Relaxed surfaces of HfO2 (P21/c)

Miller indices refer to the conventional cell with roughly a = 5.0 Å, b = 5.1 Å, c = 5.2 Å, beta = 99.5°. A slab's termination, or an adsorbate's site, needn't be the most stable one. Unless it was free, the lattice is the bulk crystal's, which may come from another functional.

A (11-1) slab (16 Hf and 32 O atoms), relaxed in LDA:
48
Lattice="6.6264 0 0 3.184 6.4624 0 0 0 26.803" pbc="T T F"
O 4.982 5.649 7.5
O 4.722 0.046 7.94
O 3.272 3.368 8.06
O 6.844 1.212 8.375
Hf 3.235 5.575 8.374
Hf 4.868 1.976 8.648
O 6.216 3.549 8.689
Hf 1.504 2.679 8.935
Hf 6.318 5.59 8.922
O 2.942 1.246 9.419
O 8.288 4.651 9.627
O 4.398 5.51 9.97
O 5.119 1.675 10.591
O 1.225 2.4 10.966
O 6.569 5.804 11.191
Hf 3.183 1.493 11.507
O 3.368 3.521 11.627
Hf 8.062 4.434 11.728
Hf 4.65 5.074 11.927
O 9.346 5.958 12.077
Hf 6.37 1.497 12.21
O 6.134 3.662 12.481
O 1.685 0.615 12.711
O 4.467 1.389 13.065
O 8.269 4.015 13.738
O 4.424 4.79 14.092
O 6.602 1.742 14.322
Hf 6.366 3.907 14.593
O 6.574 5.909 14.726
Hf 1.46 0.331 14.876
Hf 4.674 0.971 15.075
O 2.742 1.883 15.176
Hf 2.926 3.912 15.296
O 9.351 6.063 15.612
O 4.885 3.005 15.837
O 7.617 3.73 16.212
O 4.895 6.357 16.833
O 4.448 0.754 17.176
O 3.168 4.158 17.384
Hf 4.605 2.725 17.868
Hf 9.602 6.277 17.881
O 6.521 1.856 18.114
Hf 7.868 3.428 18.155
O 5.892 4.192 18.428
Hf 6.058 6.292 18.429
O 2.838 2.036 18.743
O 8.014 5.359 18.863
O 4.312 6.218 19.303

A (111) slab (16 Hf and 32 O atoms), relaxed in LDA:
48
Lattice="7.2042 0 0 -3.0604 6.6518 0 0 0 25.7488" pbc="T T F"
O 0.932 0.843 7.605
O 5.276 1.531 7.881
O 0.135 5.67 7.951
O 3.58 4.828 8.139
Hf -1.803 5.811 8.546
Hf 1.883 6.224 8.606
Hf -0.07 2.054 8.793
Hf 3.871 2.808 8.876
O 1.837 2.793 9.248
O -1.442 3.69 9.197
O 6.857 0.283 9.703
O 3.947 0.971 9.849
O 1.609 5.249 10.357
O -1.262 5.915 10.558
O 3.797 3.487 10.792
O -0.046 2.506 10.963
Hf 1.796 3.481 11.285
Hf -1.519 3.973 11.39
Hf 0.589 6.624 11.571
Hf 0.295 0.438 11.671
O 2.164 1.424 11.992
O 5.523 0.415 12.157
O 0.281 4.667 12.409
O 4.66 5.352 12.638
O 5.238 2.975 13.11
O 2.413 3.66 13.34
O 0.232 1.261 13.592
O 3.59 0.251 13.757
Hf 5.459 1.237 14.078
Hf 2.104 1.703 14.178
Hf 4.212 4.354 14.359
Hf 0.898 4.846 14.464
O 2.739 5.821 14.785
O -1.103 4.84 14.957
O 3.955 2.412 15.191
O 1.085 3.078 15.392
O 1.807 0.705 15.9
O 6.102 1.392 16.046
O 0.857 5.534 16.501
O 4.136 4.637 16.552
Hf -1.177 5.519 16.873
Hf 2.764 6.273 16.955
Hf 0.81 2.103 17.143
Hf 4.497 2.516 17.203
O -0.886 3.499 17.61
O 2.559 2.657 17.798
O 0.479 0.144 17.868
O 4.823 0.832 18.144

A (110) slab (12 Hf and 24 O atoms), relaxed in LDA:
36
Lattice="5.2141 0 0 -0.8394 7.1551 0 0 0 24.3844" pbc="T T F"
O 1.704 2.326 7.638
O 4.442 2.418 7.58
O 3.288 6.659 7.703
O 0.633 6.043 7.94
Hf 0.538 3.99 7.961
Hf 0.433 0.716 8.091
O 2.19 4.305 9.047
Hf 3.133 2.505 9.17
Hf 2.278 6.318 9.325
O -0.435 3.837 9.594
O 1.866 0.82 9.659
O 4.486 0.888 9.772
O 0.862 5.781 11.132
O 3.48 5.856 11.059
O 3.113 2.942 11.227
Hf 0.502 0.356 11.415
Hf -0.406 4.158 11.618
O 0.502 2.367 11.791
O 2.194 0.633 12.593
Hf 2.262 5.996 12.767
Hf 2.193 2.644 12.969
O 4.797 0.058 13.157
O 3.591 4.299 13.325
O 0.994 4.374 13.252
O 3.424 2.111 14.612
O 0.83 2.18 14.725
O 2.291 6.318 14.79
Hf -0.421 3.836 15.059
Hf 4.777 0.495 15.214
O -0.333 5.849 15.337
Hf 2.262 2.284 16.293
O 1.223 4.112 16.445
Hf 1.318 6.164 16.424
O 0.991 0.674 16.746
O 3.782 3.496 16.681
O 3.468 0.582 16.805

A (11-2) slab (20 Hf and 40 O atoms), relaxed in LDA:
60
Lattice="7.2042 0 0 0.7393 8.3539 0 0 0 27.2267" pbc="T T F"
O 4.943 4.684 7.728
O 7.106 2.354 7.928
O 1.304 4.745 8.266
Hf 3.231 4.193 8.561
O 2.752 2.14 8.706
Hf 6.661 4.084 8.678
Hf 0.787 1.384 9.359
O 6.036 0.746 9.755
O 4.798 3.28 9.796
O 1.535 7.63 9.785
Hf 4.135 1.362 10.025
O 3.343 5.361 10.164
O 0.378 3.029 10.375
O 4.892 7.658 10.397
O 6.382 5.236 10.656
Hf 6.933 7.259 10.697
O 2.296 0.964 10.944
Hf 3.042 7.162 11.118
Hf 4.469 4.259 11.577
O 1.214 6.16 11.948
O 4.48 2.015 11.966
Hf 0.601 4.15 12.027
O 2.592 3.642 12.108
O 7.039 8.226 12.417
O 4.163 6.029 12.501
Hf 2.587 1.686 12.946
O 0.632 2.223 12.929
O 5.944 3.848 13.015
O 2.734 8.007 13.098
Hf 5.972 1.662 13.402
Hf 0.888 7.015 13.825
O 4.126 0.67 14.128
O 0.916 4.83 14.212
O 6.228 6.454 14.298
Hf 4.273 6.991 14.281
O 2.697 2.648 14.726
O 7.026 0.451 14.81
O 4.268 5.035 15.118
Hf 6.259 4.528 15.2
O 5.646 2.517 15.279
O 2.38 6.662 15.261
Hf 2.391 4.418 15.65
Hf 3.818 1.516 16.108
O 4.564 7.714 16.283
Hf 7.131 1.419 16.53
O 0.478 3.442 16.571
O 1.968 1.019 16.83
O 6.482 5.649 16.852
O 3.517 3.317 17.063
Hf 2.725 7.316 17.201
O 5.325 1.047 17.441
O 2.062 5.397 17.431
O 0.824 7.931 17.472
Hf 6.073 7.293 17.868
Hf 7.403 4.593 18.549
O 4.108 6.537 18.52
Hf 3.629 4.484 18.666
O 5.556 3.933 18.96
O 6.959 6.324 19.299
O 1.917 3.994 19.499

A (102) slab (20 Hf and 40 O atoms), relaxed in LDA:
60
Lattice="5.1405 0 0 0 12.1077 0 0 0 24.6367" pbc="T T F"
O 0.903 4.495 7.32
O 1.668 10.549 7.32
O 1.356 1.607 7.884
Hf 2.209 5.874 7.865
O 1.214 7.661 7.884
Hf 0.361 11.928 7.865
O 4.008 1.37 8.195
O 3.703 7.423 8.195
Hf 5.12 3.127 8.436
Hf 2.591 9.181 8.436
O 3.516 4.492 8.566
O 4.195 10.546 8.566
Hf 2.505 1.372 9.62
Hf 0.066 7.425 9.62
O 1.541 5.893 9.684
O 1.029 11.946 9.684
O 1.316 3.137 9.96
O 1.254 9.191 9.96
O 3.964 2.795 10.379
O 3.747 8.849 10.379
Hf 2.833 4.549 10.624
Hf 4.878 10.603 10.624
O 4.183 6.013 10.713
O 3.527 12.067 10.713
O 1.772 1.47 11.71
O 0.798 7.524 11.71
Hf 0.268 2.769 11.934
Hf 2.303 8.823 11.934
O 1.32 4.624 12.119
O 1.25 10.677 12.119
O 3.821 4.282 12.518
O 3.89 10.336 12.518
Hf 2.838 0.082 12.703
Hf 4.873 6.136 12.703
O 4.342 1.381 12.927
O 3.368 7.435 12.927
O 0.957 2.892 13.923
O 1.613 8.946 13.923
Hf 2.308 4.357 14.012
Hf 0.262 10.41 14.012
O 1.394 0.057 14.257
O 1.176 6.111 14.257
O 3.824 5.769 14.676
O 3.886 11.823 14.676
Hf 5.075 1.48 15.016
O 3.599 3.013 14.953
Hf 2.636 7.534 15.016
O 4.112 9.067 14.953
O 1.625 4.413 16.07
O 0.946 10.467 16.07
Hf 0.021 5.778 16.201
Hf 2.549 11.832 16.201
O 1.438 1.482 16.442
O 1.133 7.536 16.442
O 3.926 1.245 16.753
Hf 2.932 3.031 16.771
O 3.785 7.298 16.753
Hf 4.779 9.085 16.771
O 4.238 4.41 17.317
O 3.473 10.464 17.317

A (21-1) slab (20 Hf and 40 O atoms), relaxed in LDA:
60
Lattice="7.322 0 0 -0.4936 8.372 0 0 0 25.2291" pbc="T T F"
O 4.069 0.763 6.984
O 2.178 3.047 7.611
O 5.843 3.348 7.924
Hf 2.413 1.046 8.107
Hf 5.531 1.381 8.069
O 1.296 7.545 8.093
O 4.606 5.918 8.318
O 0.282 1.532 8.528
Hf 3.873 4.137 8.545
Hf 0.543 3.724 8.707
O 2.134 5.006 9.066
O 3.984 2.005 9.182
O -0.267 5.447 9.476
O 5.719 0.094 9.675
Hf 1.4 6.7 9.848
Hf 5.338 6.35 10.08
O 2.188 0.542 10.159
O 4.522 4.411 10.399
O 0.914 3.044 10.503
Hf 0.147 1.071 10.663
O 3.328 7.035 10.765
Hf 4.096 0.822 10.973
O -0.24 7.395 11.075
O 5.783 2.066 11.241
O 3.334 2.415 11.941
O 1.547 5.477 11.883
O 5.3 5.862 12.237
Hf 5.024 3.681 12.26
Hf 1.668 3.469 12.415
O 0.812 1.523 12.498
O 4.612 0.045 12.731
Hf 3.263 6.471 12.814
O 6.953 4.077 12.992
Hf -0.093 6.259 12.969
O 3.383 4.462 13.346
O 1.597 7.524 13.288
O 6.47 7.873 13.988
O 5.171 2.545 14.154
Hf 1.328 0.746 14.256
O 1.603 2.905 14.464
Hf 5.278 0.496 14.566
O 4.017 6.895 14.726
O 0.408 5.529 14.83
O 3.237 1.026 15.07
Hf 6.915 3.59 15.149
Hf 3.531 3.24 15.381
O 7.028 1.474 15.554
O 5.198 4.493 15.753
O 0.947 7.935 16.047
O 2.797 4.934 16.163
Hf 4.388 6.216 16.522
O 5.142 0.036 16.701
Hf 1.058 5.803 16.684
O 0.324 4.022 16.912
Hf 3.012 0.521 17.122
O 3.635 2.394 17.136
Hf 7.216 0.187 17.16
O 6.41 6.592 17.305
O 2.753 6.893 17.618
O 1.355 0.804 18.245

A (001) slab (8 Hf and 16 O atoms), relaxed in LDA:
24
Lattice="5.0473 0 0 0 5.1405 0 0 0 25.0921" pbc="T T F"
O 4.851 4.072 7.624
O 2.109 1.564 7.929
Hf 3.633 2.814 8.519
Hf 0.933 0.194 8.738
O 2.392 4.094 9.269
O 4.423 1.284 9.645
O 4.744 3.783 10.175
O 1.678 0.953 10.62
Hf 3.283 4.913 11.066
Hf 0.471 2.327 11.413
O 2.056 3.541 11.85
O 3.978 1.258 12.336
O 4.382 3.882 12.756
O 1.257 1.6 13.242
Hf 2.842 2.814 13.679
Hf 0.03 0.227 14.026
O 1.635 4.187 14.472
O 3.616 1.358 14.917
O 3.938 3.857 15.447
O 0.921 1.046 15.823
Hf 2.38 4.947 16.354
Hf 4.727 2.327 16.573
O 1.204 3.577 17.163
O 3.509 1.068 17.468

A (021) slab (20 Hf and 40 O atoms), relaxed in LDA:
60
Lattice="5.0473 0 0 1.7344 11.4963 0 0 0 26.5861" pbc="T T F"
O 5.275 4.408 7.572
O 6.46 10.086 7.688
O 3.241 2.057 7.773
Hf 3.956 0.3 8.393
Hf 1.412 5.657 8.526
O 5.631 7.481 8.676
Hf 4.232 3.339 8.848
O 0.333 1.576 8.909
O 2.966 6.993 9.101
Hf 1.99 8.912 9.18
O 2.498 4.304 9.613
O 2.581 0.286 9.849
O 5.199 5.284 9.987
O 3.813 9.179 10.124
O 6.611 10.804 10.06
Hf 4.485 7.221 10.437
Hf 0.902 1.049 10.783
O 4.843 2.936 10.911
O 6.079 8.541 11.058
Hf 4.99 10.409 11.3
Hf 1.353 4.312 11.453
O 2.11 2.379 11.691
O 3.405 7.257 12.143
O 4.332 0.669 12.168
O 5.754 6.227 12.172
O 3.342 11.151 12.19
O 3.065 4.583 12.483
Hf 3.804 2.606 12.789
Hf 1.69 7.929 13.025
O 5.615 9.815 13.238
O 5.347 3.978 13.348
Hf 4.225 5.864 13.562
Hf 2.11 11.187 13.797
O 2.849 9.21 14.103
O 4.896 1.628 14.418
O 2.573 2.642 14.397
O 2.51 6.536 14.443
O 5.208 7.566 14.414
O 3.804 11.414 14.895
Hf 4.561 9.481 15.133
Hf 0.925 3.384 15.286
O 4.883 5.252 15.528
O 6.119 10.857 15.675
Hf 3.278 1.248 15.803
Hf 1.43 6.572 16.149
O 4.351 2.989 16.526
O 2.102 4.614 16.462
O 5.763 8.509 16.599
O 1.6 2.011 16.737
O 3.416 9.489 16.973
Hf 3.924 4.881 17.406
O 2.948 6.8 17.485
O 3.847 0.721 17.677
Hf 1.683 10.454 17.739
O 5.331 6.312 17.91
Hf 4.503 8.136 18.06
Hf 5.272 1.997 18.193
O 0.939 0.239 18.813
O 4.501 3.708 18.898
O 5.687 9.385 19.014

A (211) slab (24 Hf and 48 O atoms), relaxed in LDA:
72
Lattice="7.322 0 0 -0.7019 9.3461 0 0 0 28.0903" pbc="T T F"
O -0.461 6.538 7.683
O 1.502 8.668 8.53
O 1.319 4.632 8.562
Hf 1.222 6.529 8.857
Hf 5.431 6.874 8.882
O 5.264 8.856 8.909
O 3.316 6.956 9.219
O 0.736 2.015 9.401
O 3.527 3.248 9.488
Hf 0.595 0.131 9.592
Hf 3.202 9.051 9.72
Hf 1.709 3.561 10.135
O -0.305 7.246 10.097
O 5.207 5.452 10.363
O 4.78 1.284 10.664
Hf 4.97 3.299 10.814
O 1.606 5.727 10.838
O 2.271 0.009 10.879
O 6.976 3.855 11.327
O 3.955 8.178 11.399
O 7.129 0.241 11.453
Hf 3.522 6.189 11.522
Hf -0.402 5.941 11.757
O 3.462 4.096 11.902
O 1.609 2.349 12.319
Hf 5.443 0.432 12.512
Hf 1.463 0.197 12.728
O 5.32 2.529 12.795
O 5.224 6.14 12.808
O 0.365 7.549 12.751
O 3.421 0.717 13.301
Hf -0.013 3.12 13.375
O 0.421 5.094 13.448
O 2.81 6.534 13.358
Hf 3.276 2.849 13.588
O 7.12 0.978 13.844
O 4.639 8.571 14.247
Hf 1.161 6.701 14.502
O 4.016 4.456 14.643
O 1.628 3.015 14.732
Hf 4.45 6.429 14.716
O 1.016 8.833 14.789
O 4.072 2.001 15.339
O 6.535 3.409 15.282
O 6.44 7.02 15.295
Hf 3.676 0.007 15.363
Hf 6.317 9.118 15.579
O 2.828 7.2 15.771
O 0.975 5.453 16.189
Hf 4.839 3.608 16.334
Hf 0.915 3.361 16.568
O 4.63 9.309 16.637
O 0.482 1.371 16.691
O 4.783 5.694 16.763
O 2.868 0.194 17.211
O 2.831 3.822 17.252
Hf 6.789 6.25 17.276
O -0.343 8.266 17.426
O 6.553 4.098 17.727
O 4.742 2.303 17.993
Hf 2.728 5.989 17.955
Hf 1.235 0.498 18.371
Hf 4.545 0.072 18.498
O 0.911 6.301 18.602
O 3.701 7.534 18.69
O 1.121 2.593 18.871
O 6.495 0.693 19.181
Hf 6.329 2.675 19.208
Hf 3.215 3.021 19.233
O 3.118 4.917 19.528
O 2.935 0.881 19.56
O 4.899 3.011 20.408

A (31-1) slab (28 Hf and 56 O atoms), relaxed in LDA:
84
Lattice="7.322 0 0 3.2194 11.5229 0 0 0 26.9443" pbc="T T F"
O 4.126 0.197 7.14
O 5.406 9.788 7.986
O 2.195 2.264 8.204
Hf 2.457 0.191 8.306
Hf 5.561 0.561 8.352
O 5.867 2.506 8.61
O 0.316 0.568 8.792
O 3.404 8.012 8.843
Hf 3.865 3.171 9.325
Hf 7.879 2.724 9.406
O 4.636 4.941 9.405
O 3.973 0.934 9.544
O 8.348 6.584 9.585
Hf 5.02 8.812 9.631
O 8.938 10.496 9.666
Hf 9.132 8.354 9.886
O 2.117 3.964 9.953
O 5.348 10.85 10.259
O 7.042 8.921 10.448
O 7.046 4.21 10.557
Hf 3.342 11.324 10.883
O 0.937 1.72 11.047
O 3.463 9.254 11.013
Hf 8.688 5.418 11.112
Hf 7.297 10.993 11.091
O 4.462 3.106 11.207
Hf 5.332 5.082 11.224
O 5.234 7.212 11.188
O 5.756 0.675 11.55
O 9.032 7.542 11.79
O 3.328 5.606 12.015
O 3.32 0.842 12.347
O 7.073 5.906 12.442
Hf 6.951 7.995 12.372
Hf 3.643 7.71 12.562
O 7.866 9.911 12.646
O 1.553 3.867 12.844
O 3.995 11.387 12.779
Hf 5.019 2.051 12.885
Hf 1.663 1.787 13.023
O 5.293 8.918 13.073
O 5.3 4.181 13.271
O 6.953 2.292 13.674
Hf 3.268 4.686 13.921
O 2.857 9.077 13.871
O 3.378 2.606 14.1
Hf 7.234 4.422 14.059
O 4.156 6.609 14.166
O 7.606 8.084 14.299
Hf 4.507 10.285 14.383
O 5.18 0.567 14.503
O 1.611 5.631 14.597
Hf 8.522 10 14.573
O 1.602 0.866 14.93
O 6.441 10.454 15.154
O 6.497 5.798 15.395
Hf 6.92 1.39 15.72
O 7.79 3.366 15.737
Hf 3.565 1.055 15.832
O 10.238 10.783 15.756
O 3.994 4.753 15.897
Hf 8.175 7.002 15.853
O 4.687 8.741 15.931
Hf 4.808 6.672 16.062
O 5.207 2.263 16.388
O 8.431 9.074 16.496
O 2.803 7.145 16.685
O 2.813 2.509 16.991
Hf 6.341 9.642 17.059
O 6.534 7.499 17.279
Hf 3.13 9.184 17.314
O 8.28 5.539 17.4
O 7.124 11.412 17.359
O 7.617 1.532 17.54
Hf 4.374 3.748 17.538
Hf 1.066 3.301 17.62
O 4.747 9.984 18.101
O 4.615 5.904 18.152
O 6.386 3.967 18.334
Hf 6.692 5.911 18.593
Hf 2.474 6.282 18.638
O 2.736 4.209 18.74
O 2.744 8.208 18.958
O 8.127 6.276 19.804
